Relaxed structures from a DFT study of these cases:
- a Si vacancy with added 3 H near the interface of SiO2 on the polar faces of 4H-SiC
- a Si vacancy near the interface of SiO2 on the polar faces of 4H-SiC

They can include metastable forms and reference structures, such as a clean host or a free molecule. Learned potentials proposed many of the starting structures, and made any amorphous part.

A periodic cell (C91H11O63Si119, net moment 1 μB), relaxed in r2SCAN:
284
Lattice="11.0972 0 0 -0.4268 11.089 0 -0.8096 0.6209 25.9901" pbc="T T T"
C 4.06 4.634 0.492
C 4.93 1.633 0.634
C 3.171 7.624 0.616
C 10.849 0.11 0.748
C 7.96 1.04 0.721
C 1.884 2.381 0.743
C 0.971 5.3 0.713
C 6.158 6.862 0.687
C 8.276 9.025 0.689
C 2.316 10.558 0.743
C 10.012 3.05 0.769
C 7.032 3.888 0.763
C 9.182 6.065 0.801
C 0.183 8.287 0.788
C 5.302 9.814 0.769
Si 3.624 2.897 1.219
Si 2.753 5.852 1.157
Si 6.595 2.173 1.333
Si 5.737 5.128 1.281
Si 7.853 7.319 1.339
Si 4.877 8.084 1.319
Si 1.895 8.817 1.329
Si 7.033 10.319 1.255
Si 4.032 11.041 1.347
Si 1.458 0.66 1.363
Si 0.604 3.577 1.368
Si 8.736 4.315 1.376
Si -0.226 6.583 1.42
Si 9.983 9.497 1.361
Si 9.632 1.363 1.479
C 3.619 2.897 3.146
C 2.75 5.841 3.112
C 1.467 0.667 3.243
C 6.594 2.149 3.22
C 0.617 3.607 3.247
C 8.735 4.354 3.249
C 5.728 5.11 3.182
C 7.875 7.318 3.222
C 4.878 8.07 3.203
C 1.905 8.804 3.218
C 10 9.52 3.242
C 7.034 10.31 3.177
C 4.034 11.034 3.227
C 9.601 1.387 3.315
C -0.222 6.57 3.273
Si 6.171 0.428 3.846
Si 3.183 1.177 3.841
Si 5.309 3.384 3.827
Si 2.339 4.122 3.805
Si 7.438 5.592 3.841
Si 4.448 6.34 3.811
Si 1.496 7.07 3.837
Si 6.59 8.57 3.824
Si 0.209 1.894 3.906
Si 8.298 2.631 3.878
Si 10.444 4.842 3.879
Si 9.583 7.803 3.873
Si 3.607 9.304 3.852
Si 0.618 10.026 3.864
Si 8.727 10.75 3.882
C 6.17 0.417 5.739
C 3.182 1.172 5.743
C 5.311 3.376 5.727
C 2.341 4.12 5.717
C 7.442 5.595 5.733
C 4.453 6.342 5.717
C 1.492 7.072 5.733
C 6.59 8.565 5.725
C 3.608 9.302 5.749
C 0.2 1.896 5.782
C 8.297 2.631 5.76
C 10.442 4.849 5.76
C 9.588 7.808 5.755
C 0.62 10.031 5.758
C 8.728 10.756 5.762
Si 5.728 5.105 6.344
Si 7.869 7.329 6.346
Si 1.481 0.668 6.393
Si 9.58 1.395 6.377
Si 6.585 2.136 6.369
Si 3.611 2.891 6.374
Si 0.639 3.627 6.371
Si 8.726 4.362 6.367
Si 2.759 5.838 6.364
Si -0.216 6.578 6.363
Si 4.885 8.066 6.367
Si 1.903 8.799 6.373
Si 10.011 9.532 6.388
Si 7.021 10.28 6.379
Si 4.035 11.028 6.374
C 8.729 4.362 8.248
C 5.722 5.104 8.222
C -0.213 6.583 8.243
C 7.87 7.339 8.218
C 1.481 0.67 8.285
C 9.58 1.395 8.252
C 6.582 2.128 8.256
C 3.612 2.886 8.277
C 0.642 3.626 8.251
C 2.753 5.833 8.256
C 4.884 8.069 8.281
C 1.9 8.8 8.259
C 10.011 9.538 8.276
C 7.024 10.287 8.264
C 4.032 11.028 8.267
Si 10.038 3.11 8.85
Si 6.989 3.86 8.836
Si 9.161 6.121 8.828
Si 7.879 0.921 8.912
Si 4.881 1.654 8.934
Si 1.91 2.401 8.919
Si 4.032 4.61 8.907
Si 1.05 5.343 8.904
Si 6.176 6.821 8.86
Si 3.167 7.556 8.888
Si 0.197 8.304 8.898
Si 8.295 9.05 8.897
Si 5.319 9.809 8.896
Si 2.335 10.521 8.909
Si -0.662 11.269 8.904
C 10.048 3.1 10.713
C 6.983 3.837 10.693
C 9.171 6.126 10.682
C 6.325 6.678 10.703
C 7.895 0.935 10.83
C 1.906 2.408 10.829
C 4.031 4.608 10.822
C 1.038 5.328 10.819
C 3.072 7.515 10.766
C 0.19 8.301 10.795
C 8.297 9.056 10.8
C 5.357 9.903 10.777
C 2.331 10.52 10.803
C -0.664 11.278 10.799
C 4.878 1.653 10.87
Si 8.728 4.361 11.11
H 4.079 7.726 11.113
H 5.208 8.873 11.087
Si 1.476 0.675 11.413
Si 5.757 5.075 11.413
Si -0.251 6.564 11.405
Si 7.896 7.321 11.421
Si 1.89 8.803 11.431
Si 10.015 9.549 11.401
Si 9.595 1.435 11.456
Si 6.607 2.158 11.457
Si 3.599 2.9 11.501
Si 0.598 3.617 11.459
Si 2.741 5.819 11.459
Si 7.046 10.304 11.457
Si 4.019 11.003 11.491
H 4.991 8.135 12.601
C 8.736 4.348 12.836
C 1.48 0.68 13.272
C 5.811 5.086 13.298
C -0.28 6.538 13.31
C 7.902 7.284 13.326
C 1.891 8.798 13.313
C 10.021 9.564 13.272
C 9.59 1.46 13.438
C 6.622 2.176 13.391
C 0.567 3.628 13.417
C 2.788 5.86 13.368
C 7.028 10.28 13.359
C 4.02 10.979 13.419
C 3.583 2.922 13.467
C 4.934 8.068 13.691
Si 7.637 5.443 13.821
Si 8.358 2.883 13.892
Si 10.197 4.796 13.862
Si 1.428 7.072 13.912
Si 9.611 7.823 13.87
Si 0.621 10.049 13.896
Si 8.742 10.787 13.948
Si 6.171 0.43 13.983
Si 3.164 1.151 13.972
Si 0.231 1.878 14.005
Si 5.348 3.406 13.977
Si 4.548 6.281 13.992
Si 2.248 4.196 14.053
Si 6.696 8.543 14.071
Si 3.537 9.239 14.125
C 8.723 4.406 15.162
H 1.274 7.135 15.361
O 9.597 7.97 15.504
O 0.662 10.22 15.543
O 6.053 0.439 15.601
O 2.961 1.029 15.605
O 5.51 3.579 15.615
O 4.754 6.092 15.617
O 8.785 10.547 15.585
O 0.439 1.666 15.669
O 1.999 4.474 15.673
O 7.065 8.59 15.688
O 3.24 8.995 15.735
Si 1.536 0.545 16.237
H 8.706 4.444 16.249
Si 8.57 9.041 16.18
Si 5.171 4.844 16.567
H 10.4 1.76 17.095
Si 2.396 5.105 17.123
O 2.448 6.722 17.135
Si 6.215 0.768 17.161
Si 3.048 8.235 17.169
O 7.452 1.795 17.32
O 3.862 4.503 17.453
O 6.266 5.223 17.687
O 8.839 8.991 17.747
O 4.888 1.495 17.759
O 4.532 8.185 17.799
O 1.241 11.483 17.836
O 6.061 10.428 17.89
O 10.02 1.539 17.957
O 2.049 9.056 18.143
O 1.481 4.549 18.338
Si 8.61 2.162 18.389
O 8.728 3.784 18.527
Si 5.577 9.073 18.64
O 8.957 6.495 18.71
Si 8.412 8.005 18.955
O 6.798 8.084 19.015
Si 1.465 10.319 18.972
Si 4.548 2.214 19.177
O 2.98 2.576 19.319
Si 5.881 5.03 19.29
O 5.466 3.485 19.494
Si 8.708 5.088 19.491
Si 1.869 3.685 19.671
H 4.842 5.95 19.743
O 0.041 10.052 19.676
O 8.159 1.456 19.777
O 4.854 9.531 19.999
O 0.515 2.983 20.22
O 7.236 5.237 20.153
O 2.501 10.657 20.193
O 4.976 1.136 20.294
O 9.038 8.594 20.312
O 9.811 4.883 20.648
Si 4.057 10.744 20.685
Si 10.078 9.709 20.844
O 2.421 4.653 20.88
Si 8.654 1.181 21.285
Si -0.526 3.61 21.308
O 9.238 11.001 21.337
O 9.496 2.496 21.736
O 1.047 6.71 21.75
O -0.23 9.043 22.092
O 7.333 0.943 22.209
Si 1.644 5.258 22.175
O 4.516 10.654 22.236
O 0.402 4.23 22.507
Si 0.191 7.646 22.758
Si 5.615 11.523 23.07
O 9.961 6.803 23.195
O 2.531 5.524 23.503
O 5.213 1.571 23.829
O 1.14 7.915 24.049
O 8.831 4.461 24.086
O 4.1 3.702 24.211
O 9.767 2.033 24.307
O 5.082 5.989 24.301
O 3.936 8.18 24.259
O 6.676 8.248 24.265
O 2.387 10.115 24.322
O 8.708 10.375 24.321
O 6.162 10.657 24.307
O -0.002 11.235 24.32
O 2.615 1.585 24.355
Si 9.588 5.878 24.46
Si 3.678 5.18 24.598
Si 4.067 2.207 24.742
Si 5.322 7.513 24.809
Si 2.442 8.561 24.758
Si 7.317 9.67 24.827
Si 1.497 11.318 24.891
Si 9.632 11.626 24.874
Si 8.797 3.123 25.032
O 7.445 2.141 25.312
O -0.095 5.664 25.273
O 8.544 6.764 25.343
H 0.992 3.014 25.638
H 6.255 4.498 25.658
H -0.645 8.861 25.682
H 4.46 10.446 25.666

A periodic cell (C91H11O63Si119, charge +1), relaxed in r2SCAN:
284
Lattice="11.0972 0 0 -0.4268 11.089 0 -0.8096 0.6209 25.9901" pbc="T T T"
C 4.062 4.633 0.491
C 4.93 1.633 0.633
C 3.173 7.623 0.613
C 10.851 0.108 0.745
C 7.962 1.038 0.716
C 1.886 2.38 0.741
C 0.972 5.298 0.708
C 6.16 6.86 0.684
C 8.278 9.023 0.686
C 2.318 10.557 0.74
C 10.014 3.048 0.767
C 7.033 3.887 0.761
C 9.185 6.063 0.797
C 0.185 8.286 0.785
C 5.304 9.813 0.766
Si 2.755 5.852 1.15
Si 3.626 2.897 1.214
Si 7.034 10.318 1.248
Si 6.594 2.172 1.327
Si 5.738 5.129 1.275
Si 7.854 7.319 1.333
Si 4.879 8.082 1.313
Si 1.897 8.816 1.323
Si 4.033 11.04 1.341
Si 1.459 0.659 1.357
Si 0.605 3.576 1.362
Si 8.738 4.313 1.371
Si -0.224 6.583 1.415
Si 9.984 9.496 1.355
Si 9.634 1.362 1.474
C 3.621 2.896 3.146
C 2.753 5.84 3.111
C 1.469 0.666 3.241
C 6.596 2.147 3.218
C 0.62 3.606 3.245
C 8.738 4.353 3.246
C 5.731 5.108 3.182
C 7.878 7.316 3.219
C 4.881 8.069 3.201
C 1.907 8.802 3.216
C 10.002 9.518 3.239
C 7.036 10.308 3.174
C 4.035 11.032 3.225
C 9.604 1.385 3.313
C -0.219 6.568 3.271
Si 6.172 0.426 3.839
Si 3.184 1.177 3.834
Si 5.31 3.383 3.822
Si 2.341 4.123 3.801
Si 7.441 5.59 3.836
Si 4.45 6.34 3.806
Si 1.498 7.069 3.832
Si 6.593 8.568 3.817
Si 3.609 9.303 3.844
Si 0.211 1.894 3.901
Si 8.3 2.63 3.871
Si 10.447 4.841 3.873
Si 9.586 7.802 3.867
Si 0.62 10.025 3.858
Si 8.729 10.748 3.875
C 6.172 0.413 5.737
C 3.183 1.172 5.742
C 5.315 3.375 5.727
C 2.345 4.12 5.718
C 7.447 5.591 5.731
C 4.458 6.34 5.721
C 1.496 7.07 5.732
C 6.594 8.56 5.723
C 3.61 9.299 5.745
C 0.203 1.895 5.781
C 8.299 2.628 5.757
C 10.446 4.846 5.757
C 9.593 7.805 5.752
C 0.622 10.03 5.756
C 8.73 10.753 5.76
Si 5.735 5.104 6.341
Si 7.876 7.323 6.341
Si 1.482 0.666 6.388
Si 9.582 1.393 6.371
Si 6.589 2.134 6.36
Si 3.615 2.89 6.369
Si 0.642 3.625 6.368
Si 8.732 4.357 6.36
Si 2.764 5.837 6.363
Si -0.211 6.575 6.358
Si 4.89 8.068 6.36
Si 1.905 8.798 6.367
Si 10.015 9.529 6.382
Si 7.024 10.274 6.367
Si 4.036 11.024 6.361
C 9.581 1.39 8.25
C 8.735 4.355 8.245
C 5.732 5.104 8.224
C -0.206 6.58 8.24
C 7.879 7.33 8.216
C 1.48 0.67 8.284
C 6.584 2.122 8.251
C 3.615 2.887 8.276
C 0.646 3.625 8.252
C 2.76 5.834 8.26
C 4.89 8.058 8.288
C 1.899 8.8 8.256
C 10.013 9.535 8.273
C 7.03 10.28 8.261
C 4.023 11.028 8.261
Si 10.042 3.103 8.847
Si 6.999 3.853 8.833
Si 9.173 6.111 8.824
Si 7.881 0.916 8.904
Si 4.886 1.65 8.923
Si 1.912 2.4 8.918
Si 4.041 4.61 8.907
Si 1.057 5.342 8.906
Si 6.196 6.815 8.863
Si 3.165 7.563 8.89
Si 0.196 8.301 8.895
Si 8.302 9.041 8.891
Si 5.323 9.812 8.882
Si 2.327 10.519 8.905
Si -0.662 11.265 8.902
C 10.052 3.091 10.712
C 6.989 3.835 10.689
C 9.183 6.113 10.679
C 6.276 6.748 10.732
C 5.365 10.057 10.742
C 7.887 0.93 10.824
C 1.906 2.409 10.829
C 4.048 4.604 10.821
C 1.055 5.333 10.821
C 3.065 7.545 10.767
C 0.169 8.299 10.793
C 8.29 9.04 10.797
C 2.311 10.52 10.804
C -0.669 11.274 10.799
C 4.887 1.643 10.858
Si 8.736 4.353 11.113
H 5.577 7.497 11.095
H 4.025 7.905 11.121
Si 1.463 0.678 11.419
Si 5.777 5.076 11.408
Si -0.249 6.558 11.407
Si 7.916 7.289 11.413
Si 1.855 8.803 11.437
Si 10.006 9.548 11.406
Si 9.602 1.425 11.467
Si 6.609 2.156 11.465
Si 3.582 2.903 11.517
Si 0.6 3.622 11.466
Si 2.755 5.833 11.469
Si 7.048 10.272 11.489
Si 3.968 10.985 11.531
H 4.97 8.228 12.598
C 8.739 4.342 12.838
C 1.475 0.682 13.276
C 5.815 5.09 13.289
C -0.28 6.535 13.31
C 7.903 7.279 13.32
C 1.882 8.8 13.317
C 10.016 9.563 13.274
C 9.588 1.457 13.442
C 6.619 2.177 13.392
C 0.567 3.63 13.418
C 2.791 5.865 13.369
C 7.026 10.278 13.37
C 4.009 10.983 13.434
C 3.582 2.924 13.47
C 4.929 8.089 13.684
Si 7.639 5.44 13.825
Si 8.357 2.882 13.899
Si 10.196 4.795 13.868
Si 1.423 7.073 13.919
Si 9.609 7.82 13.875
Si 0.613 10.052 13.906
Si 6.167 0.433 13.994
Si 3.154 1.158 13.987
Si 0.228 1.88 14.014
Si 5.348 3.413 13.981
Si 4.551 6.291 13.983
Si 8.743 10.786 13.96
Si 2.245 4.203 14.061
Si 6.696 8.537 14.078
Si 3.524 9.24 14.146
C 8.721 4.405 15.166
H 1.273 7.131 15.367
O 9.597 7.969 15.505
O 0.652 10.227 15.548
O 6.047 0.439 15.604
O 2.951 1.035 15.614
O 5.51 3.595 15.612
O 4.768 6.111 15.604
O 8.779 10.541 15.591
O 0.435 1.673 15.672
O 1.992 4.483 15.672
O 7.067 8.578 15.688
O 3.223 8.999 15.746
Si 8.569 9.034 16.191
Si 1.527 0.549 16.252
H 8.702 4.442 16.252
Si 5.173 4.864 16.567
H 10.404 1.786 17.116
Si 2.39 5.111 17.129
O 2.44 6.728 17.132
Si 6.217 0.764 17.171
Si 3.041 8.239 17.186
O 7.452 1.793 17.317
O 3.861 4.518 17.441
O 6.267 5.241 17.685
O 4.885 1.484 17.764
O 4.53 8.186 17.799
O 8.837 8.986 17.754
O 1.234 11.487 17.846
O 6.069 10.42 17.883
O 10.015 1.537 17.966
O 2.045 9.062 18.155
O 1.478 4.549 18.338
Si 8.604 2.164 18.395
O 8.724 3.786 18.521
Si 5.576 9.072 18.646
O 8.956 6.495 18.711
Si 8.409 8.002 18.966
O 6.795 8.082 19.021
Si 1.458 10.323 18.987
Si 4.549 2.214 19.179
O 2.982 2.583 19.31
Si 5.884 5.033 19.291
O 5.473 3.485 19.473
Si 8.709 5.087 19.492
Si 1.869 3.685 19.673
H 4.839 5.947 19.745
O 0.033 10.053 19.68
O 8.149 1.459 19.78
O 4.847 9.54 19.995
O 0.517 2.98 20.221
O 7.237 5.237 20.154
O 2.495 10.666 20.204
O 4.972 1.144 20.303
O 9.033 8.593 20.32
O 9.814 4.881 20.644
Si 4.053 10.75 20.69
O 2.421 4.655 20.879
Si 10.072 9.711 20.851
Si 8.65 1.184 21.288
Si -0.525 3.609 21.308
O 9.232 11.003 21.341
O 9.495 2.498 21.736
O 1.049 6.713 21.748
O -0.232 9.048 22.098
O 7.332 0.946 22.215
Si 1.643 5.261 22.173
O 4.516 10.653 22.24
O 0.402 4.233 22.507
Si 0.191 7.648 22.756
Si 5.616 11.521 23.071
O 9.961 6.803 23.192
O 2.53 5.527 23.503
O 5.215 1.567 23.836
O 8.829 4.462 24.086
O 1.138 7.915 24.05
O 4.1 3.701 24.209
O 9.769 2.032 24.305
O 5.086 5.986 24.301
O 3.938 8.178 24.256
O 6.682 8.243 24.263
O 2.392 10.115 24.321
O 8.711 10.371 24.319
O 6.162 10.654 24.31
O -0.001 11.231 24.317
O 2.613 1.586 24.355
Si 9.589 5.878 24.454
Si 3.679 5.18 24.591
Si 4.066 2.207 24.738
Si 5.325 7.511 24.802
Si 2.444 8.559 24.751
Si 7.319 9.666 24.82
Si 1.499 11.316 24.884
Si 9.633 11.623 24.867
Si 8.799 3.121 25.026
O 7.447 2.139 25.311
O -0.095 5.662 25.272
O 8.551 6.765 25.343
H 0.995 3.013 25.635
H 6.254 4.497 25.656
H -0.643 8.858 25.679
H 4.461 10.444 25.664

A periodic cell (C91H11O63Si119, net moment 1 μB), relaxed in r2SCAN:
284
Lattice="11.0972 0 0 -0.4268 11.089 0 -0.8096 0.6209 25.9901" pbc="T T T"
C 4.061 4.635 0.492
C 4.93 1.634 0.634
C 3.171 7.624 0.615
C 10.849 0.11 0.747
C 7.96 1.039 0.721
C 1.885 2.381 0.742
C 0.971 5.3 0.713
C 6.158 6.862 0.686
C 8.276 9.025 0.688
C 2.317 10.559 0.742
C 10.013 3.05 0.769
C 7.033 3.888 0.762
C 9.183 6.065 0.801
C 0.183 8.287 0.787
C 5.303 9.815 0.768
Si 3.624 2.898 1.218
Si 2.754 5.852 1.156
Si 6.595 2.173 1.332
Si 5.738 5.128 1.28
Si 7.853 7.319 1.338
Si 4.878 8.084 1.319
Si 1.895 8.817 1.328
Si 7.033 10.319 1.255
Si 4.032 11.041 1.346
Si 1.458 0.66 1.362
Si 0.604 3.578 1.367
Si 8.737 4.315 1.375
Si -0.225 6.583 1.419
Si 9.983 9.497 1.361
Si 9.632 1.363 1.479
C 3.619 2.897 3.145
C 2.751 5.842 3.112
C 1.467 0.668 3.242
C 6.595 2.149 3.219
C 0.618 3.607 3.246
C 8.736 4.354 3.248
C 5.729 5.109 3.181
C 7.876 7.317 3.221
C 4.879 8.07 3.203
C 1.905 8.804 3.217
C 10 9.52 3.242
C 7.034 10.309 3.177
C 4.034 11.034 3.226
C 9.602 1.387 3.314
C -0.221 6.57 3.273
Si 6.171 0.427 3.845
Si 3.183 1.178 3.839
Si 5.309 3.383 3.825
Si 2.34 4.123 3.805
Si 7.44 5.592 3.84
Si 4.45 6.34 3.81
Si 1.497 7.071 3.836
Si 6.592 8.569 3.824
Si 0.21 1.895 3.906
Si 8.298 2.631 3.876
Si 10.445 4.843 3.878
Si 9.584 7.803 3.873
Si 3.608 9.305 3.851
Si 0.618 10.026 3.863
Si 8.727 10.75 3.882
C 6.171 0.416 5.738
C 3.181 1.174 5.741
C 5.313 3.375 5.726
C 2.343 4.122 5.716
C 7.445 5.593 5.731
C 4.457 6.342 5.716
C 1.495 7.073 5.733
C 6.592 8.563 5.726
C 3.61 9.303 5.747
C 0.2 1.897 5.781
C 8.298 2.631 5.759
C 10.444 4.849 5.759
C 9.589 7.807 5.755
C 0.62 10.032 5.757
C 8.727 10.755 5.763
Si 5.732 5.103 6.343
Si 7.871 7.326 6.348
Si 1.481 0.669 6.391
Si 9.579 1.395 6.377
Si 6.586 2.135 6.367
Si 3.612 2.892 6.373
Si 0.641 3.628 6.371
Si 8.729 4.36 6.365
Si 2.764 5.839 6.363
Si -0.213 6.579 6.363
Si 4.887 8.066 6.366
Si 1.905 8.802 6.371
Si 10.011 9.532 6.388
Si 7.02 10.278 6.38
Si 4.034 11.03 6.371
C 8.734 4.359 8.245
C 5.731 5.099 8.22
C -0.206 6.585 8.243
C 7.873 7.331 8.22
C 1.479 0.673 8.284
C 9.579 1.394 8.252
C 6.583 2.124 8.253
C 3.613 2.889 8.275
C 0.645 3.63 8.252
C 2.762 5.835 8.255
C 4.895 8.066 8.28
C 1.903 8.808 8.256
C 10.01 9.537 8.276
C 7.021 10.284 8.267
C 4.03 11.032 8.262
Si 10.042 3.109 8.849
Si 6.997 3.853 8.834
Si 9.169 6.116 8.827
Si 7.878 0.916 8.912
Si 4.881 1.657 8.931
Si 1.911 2.404 8.918
Si 4.038 4.612 8.906
Si 1.059 5.348 8.906
Si 6.183 6.811 8.861
Si 3.176 7.565 8.884
Si 0.201 8.306 8.898
Si 8.293 9.045 8.898
Si 5.312 9.81 8.895
Si 2.333 10.527 8.906
Si -0.664 11.268 8.904
C 10.053 3.096 10.713
C 6.997 3.825 10.689
C 9.173 6.121 10.681
C 6.252 6.724 10.732
C 2.98 7.513 10.734
C 7.885 0.917 10.83
C 1.908 2.413 10.828
C 4.046 4.613 10.82
C 1.052 5.336 10.821
C 0.185 8.306 10.795
C 8.288 9.043 10.799
C 5.32 9.911 10.776
C 2.326 10.537 10.802
C -0.669 11.279 10.798
C 4.875 1.671 10.868
Si 8.737 4.355 11.109
H 5.452 7.362 11.092
H 5.006 8.92 11.086
Si 1.468 0.683 11.413
Si 5.786 5.055 11.398
Si -0.248 6.564 11.403
Si 7.893 7.299 11.407
Si 1.891 8.827 11.442
Si 10.005 9.551 11.401
Si 9.588 1.43 11.455
Si 6.611 2.154 11.453
Si 3.599 2.911 11.5
Si 0.603 3.62 11.46
Si 2.772 5.829 11.47
Si 7.025 10.281 11.457
Si 4.009 11.032 11.487
H 4.915 8.164 12.601
C 8.738 4.346 12.835
C 1.474 0.684 13.273
C 5.813 5.087 13.289
C -0.281 6.54 13.308
C 7.896 7.281 13.316
C 1.886 8.807 13.321
C 10.014 9.565 13.271
C 9.585 1.459 13.437
C 6.621 2.177 13.389
C 0.566 3.631 13.417
C 2.79 5.864 13.373
C 7.019 10.277 13.356
C 4.014 10.988 13.418
C 3.581 2.928 13.467
C 4.916 8.075 13.691
Si 7.637 5.442 13.819
Si 8.356 2.884 13.892
Si 10.196 4.798 13.862
Si 1.425 7.077 13.911
Si 9.604 7.823 13.865
Si 0.612 10.054 13.899
Si 8.733 10.787 13.946
Si 6.166 0.433 13.982
Si 3.159 1.158 13.973
Si 0.226 1.881 14.005
Si 5.348 3.408 13.974
Si 4.549 6.284 13.989
Si 2.247 4.199 14.054
Si 6.687 8.54 14.06
Si 3.529 9.25 14.136
C 8.723 4.407 15.162
H 1.274 7.138 15.36
O 9.587 7.969 15.499
O 0.651 10.226 15.545
O 6.051 0.44 15.6
O 2.953 1.036 15.606
O 5.51 3.581 15.613
O 4.765 6.097 15.612
O 8.77 10.544 15.582
O 0.432 1.672 15.669
O 1.997 4.479 15.673
O 7.053 8.583 15.678
O 3.229 9.014 15.746
Si 1.53 0.55 16.239
H 8.705 4.445 16.248
Si 8.556 9.037 16.174
Si 5.174 4.849 16.564
H 10.399 1.768 17.093
Si 2.396 5.111 17.121
O 2.448 6.729 17.131
Si 6.214 0.769 17.16
Si 3.044 8.243 17.174
O 7.449 1.798 17.32
O 3.863 4.511 17.449
O 6.268 5.227 17.686
O 8.827 8.988 17.742
O 4.885 1.492 17.76
O 4.529 8.189 17.801
O 1.238 11.487 17.837
O 6.063 10.429 17.888
O 10.017 1.543 17.954
O 2.044 9.058 18.153
O 1.482 4.556 18.337
Si 8.607 2.165 18.389
O 8.726 3.787 18.526
Si 5.574 9.076 18.642
O 8.953 6.497 18.71
Si 8.406 8.007 18.955
O 6.792 8.085 19.021
Si 1.461 10.324 18.976
Si 4.546 2.216 19.175
O 2.978 2.581 19.314
Si 5.881 5.032 19.288
O 5.466 3.487 19.488
Si 8.706 5.09 19.491
Si 1.868 3.69 19.669
H 4.84 5.951 19.74
O 0.036 10.058 19.677
O 8.158 1.459 19.777
O 4.849 9.538 19.998
O 0.514 2.988 20.217
O 7.234 5.239 20.153
O 2.496 10.665 20.197
O 4.971 1.143 20.297
O 9.035 8.598 20.308
O 9.809 4.886 20.647
Si 4.053 10.75 20.686
Si 10.074 9.712 20.844
O 2.421 4.655 20.88
Si 8.652 1.184 21.285
Si -0.527 3.613 21.306
O 9.234 11.003 21.339
O 9.496 2.499 21.735
O 1.047 6.712 21.749
O -0.233 9.044 22.091
O 7.331 0.947 22.209
Si 1.643 5.26 22.175
O 4.514 10.658 22.237
O 0.402 4.232 22.505
Si 0.19 7.647 22.757
Si 5.615 11.525 23.07
O 9.96 6.803 23.194
O 2.53 5.526 23.503
O 5.213 1.572 23.831
O 1.139 7.917 24.048
O 8.831 4.462 24.086
O 4.097 3.703 24.209
O 9.768 2.033 24.306
O 5.082 5.989 24.3
O 3.935 8.18 24.258
O 6.676 8.248 24.264
O 2.388 10.115 24.321
O 8.708 10.375 24.32
O 6.162 10.657 24.306
O -0.002 11.235 24.319
O 2.615 1.585 24.355
Si 9.588 5.879 24.46
Si 3.678 5.181 24.597
Si 4.066 2.208 24.742
Si 5.322 7.513 24.808
Si 2.442 8.561 24.758
Si 7.317 9.67 24.826
Si 1.497 11.318 24.89
Si 9.632 11.626 24.873
Si 8.798 3.123 25.032
O 7.446 2.14 25.311
O -0.095 5.664 25.272
O 8.545 6.764 25.342
H 0.993 3.014 25.637
H 6.255 4.498 25.657
H -0.645 8.861 25.682
H 4.461 10.446 25.666
